Relaxed surfaces of Ba3La2O6 (P-3m1)

Miller indices refer to the conventional cell with roughly a = 3.9 Å, c = 15.4 Å. A slab's termination, or an adsorbate's site, needn't be the most stable one. Unless it was free, the lattice is the bulk crystal's, which may come from another functional.

A (01-13) slab (12 Ba, 8 La and 24 O atoms), relaxed in r2SCAN:
44
Lattice="3.9245 0 0 -1.9622 18.7676 0 0 0 26.2824" pbc="T T F"
O 1.962 7.919 7.989
La 0 9.079 8.536
Ba 0 12.987 8.684
O 1.962 11.134 8.816
Ba 0 16.889 8.891
Ba 1.962 2.034 9.032
O 1.962 15.015 8.972
O 0 0.159 9.145
O 0 4.087 9.29
La 1.962 5.926 9.308
O 0 7.089 9.861
O 0 9.734 10.77
La 1.962 10.973 11.292
O 0 12.894 11.282
Ba 1.962 14.811 11.529
O 0 16.801 11.496
O 1.962 1.953 11.632
Ba 1.962 18.749 11.693
O 1.962 5.834 11.835
Ba 0 3.881 11.874
La 0 7.752 12.105
O 1.962 8.877 12.725
O 1.962 11.737 13.557
La 0 12.862 14.178
O 1.962 14.78 14.447
Ba 0 16.733 14.408
Ba 1.962 1.865 14.589
O 1.962 18.661 14.65
O 0 3.813 14.786
Ba 1.962 5.803 14.754
O 0 7.72 15
La 1.962 9.641 14.99
O 0 10.88 15.512
O 0 13.525 16.421
La 1.962 14.688 16.974
O 0 16.527 16.993
O 1.962 1.687 17.137
O 1.962 5.6 17.31
Ba 1.962 18.58 17.25
Ba 0 3.725 17.392
O 1.962 9.48 17.467
Ba 0 7.627 17.598
La 0 11.535 17.746
O 1.962 12.695 18.294

A (01-14) slab (24 Ba, 16 La and 48 O atoms), relaxed in r2SCAN:
88
Lattice="7.849 0 0 0 20.8106 0 0 0 26.093" pbc="T T F"
Ba 0 20.203 7.734
Ba 3.924 16.945 8.195
O 1.673 18.546 8.232
O 6.176 18.546 8.232
O 1.949 11.672 8.316
O 5.9 11.672 8.316
Ba 0 16.563 8.329
La 0 12.866 8.67
La 3.924 13.044 8.712
O 2.131 14.903 8.658
O 5.718 14.903 8.658
La 1.993 9.98 9.908
La 5.856 9.98 9.908
O 0 0.321 10.136
O 0 8.026 10.064
Ba 1.949 6.141 10.155
Ba 5.9 6.141 10.155
O 3.924 8.116 10.192
O 0 11.139 10.314
O 3.924 11.192 10.31
O 3.924 4.192 10.383
O 0 4.271 10.45
Ba 1.998 2.277 10.476
Ba 5.851 2.277 10.476
O 0 13.957 10.719
Ba 2.005 19.141 10.692
Ba 5.844 19.141 10.692
O 3.924 0.473 10.804
O 3.924 17.24 10.823
O 3.924 13.944 10.869
O 0 17.16 10.981
La 1.974 15.228 11.135
La 5.875 15.228 11.135
La 0 12.176 12.424
O 1.996 10.263 12.477
O 5.853 10.263 12.477
La 3.924 12.178 12.482
Ba 0 8.37 12.702
Ba 3.924 8.355 12.759
O 1.919 13.405 12.829
O 5.93 13.405 12.829
O 2.001 6.406 12.894
O 5.848 6.406 12.894
Ba 3.924 4.431 13.036
Ba 0 4.451 13.057
O 1.923 2.475 13.199
O 5.926 2.475 13.199
Ba 0 0.526 13.334
O 2.006 16.287 13.264
O 5.843 16.287 13.264
Ba 3.924 0.511 13.391
La 0 17.513 13.611
O 1.929 19.429 13.616
O 5.92 19.429 13.616
La 3.924 17.516 13.669
La 1.951 14.463 14.958
La 5.898 14.463 14.958
O 3.924 12.531 15.112
O 0 15.748 15.224
O 0 8.408 15.289
O 0 12.451 15.27
Ba 1.919 10.55 15.401
Ba 5.93 10.55 15.401
O 3.924 15.734 15.374
O 3.924 4.61 15.643
Ba 1.927 6.604 15.617
Ba 5.922 6.604 15.617
O 0 4.689 15.71
O 0 18.5 15.783
O 3.924 18.553 15.779
O 0 0.765 15.901
Ba 1.975 2.74 15.938
Ba 5.874 2.74 15.938
O 3.924 0.855 16.029
O 3.924 8.56 15.957
La 1.931 19.712 16.185
La 5.918 19.712 16.185
O 1.793 14.789 17.435
O 6.056 14.789 17.435
La 0 16.648 17.381
La 3.924 16.826 17.423
Ba 3.924 13.129 17.764
O 1.976 18.019 17.777
O 5.873 18.019 17.777
O 2.251 11.145 17.861
O 5.598 11.145 17.861
Ba 0 12.746 17.898
Ba 3.924 9.489 18.36

A (01-12) slab (24 Ba, 16 La and 48 O atoms), relaxed in r2SCAN:
88
Lattice="7.849 0 0 0 17.16 0 0 0 28.2828" pbc="T T F"
Ba 0 0.591 7.85
O 1.683 2.202 8.508
O 6.166 2.202 8.508
Ba 3.924 3.696 8.646
O 3.924 9.77 8.605
O 0 9.793 8.697
Ba 0 4.105 8.826
O 2.074 5.873 9.299
O 5.775 5.873 9.299
La 1.988 10.835 9.4
La 5.861 10.835 9.4
La 3.924 7.573 9.556
La 0 7.661 9.688
O 3.924 12.746 9.967
O 0 12.806 10.016
O 0 16.64 10.125
Ba 1.992 14.612 10.191
Ba 5.857 14.612 10.191
O 1.993 8.671 10.393
O 5.856 8.671 10.393
Ba 2.009 1.282 10.944
Ba 5.84 1.282 10.944
O 3.924 16.465 10.861
O 3.924 3.226 11.205
O 0 3.344 11.487
O 1.971 11.123 11.717
O 5.878 11.123 11.717
Ba 2.009 5.135 11.833
Ba 5.84 5.135 11.833
O 0 7.099 12.073
O 3.924 7.088 12.331
La 0 12.232 12.423
La 3.924 12.231 12.447
La 1.984 8.926 12.71
La 5.865 8.926 12.71
O 1.927 14.165 12.751
O 5.922 14.165 12.751
Ba 0 16.022 13.314
Ba 3.924 15.988 13.34
O 0 9.908 13.5
O 3.924 9.985 13.498
O 1.899 0.782 13.71
O 5.95 0.782 13.71
Ba 0 2.719 14.086
Ba 3.924 2.666 14.197
O 2.025 4.603 14.573
O 5.824 4.603 14.573
O 0 12.56 14.784
O 3.924 12.637 14.783
Ba 0 6.558 14.943
Ba 3.924 6.523 14.969
O 1.998 8.38 15.531
O 5.851 8.38 15.531
La 1.941 13.619 15.573
La 5.908 13.619 15.573
La 0 10.314 15.836
La 3.924 10.313 15.86
O 0 15.457 15.952
O 3.924 15.446 16.21
Ba 1.916 0.25 16.45
Ba 5.933 0.25 16.45
O 1.954 11.422 16.565
O 5.895 11.422 16.565
O 3.924 2.041 16.796
O 0 2.159 17.077
Ba 1.915 4.103 17.339
Ba 5.934 4.103 17.339
O 0 6.08 17.422
O 1.931 13.874 17.89
O 5.918 13.874 17.89
Ba 1.933 7.934 18.092
Ba 5.916 7.934 18.092
O 3.924 5.905 18.158
O 3.924 9.739 18.267
O 0 9.799 18.316
La 3.924 14.884 18.594
La 0 14.972 18.726
La 1.937 11.71 18.883
La 5.912 11.71 18.883
O 1.85 16.673 18.983
O 5.999 16.673 18.983
Ba 3.924 1.28 19.457
Ba 0 1.689 19.636
O 3.924 12.752 19.586
O 0 12.775 19.677
O 2.241 3.183 19.775
O 5.608 3.183 19.775
Ba 3.924 4.795 20.433
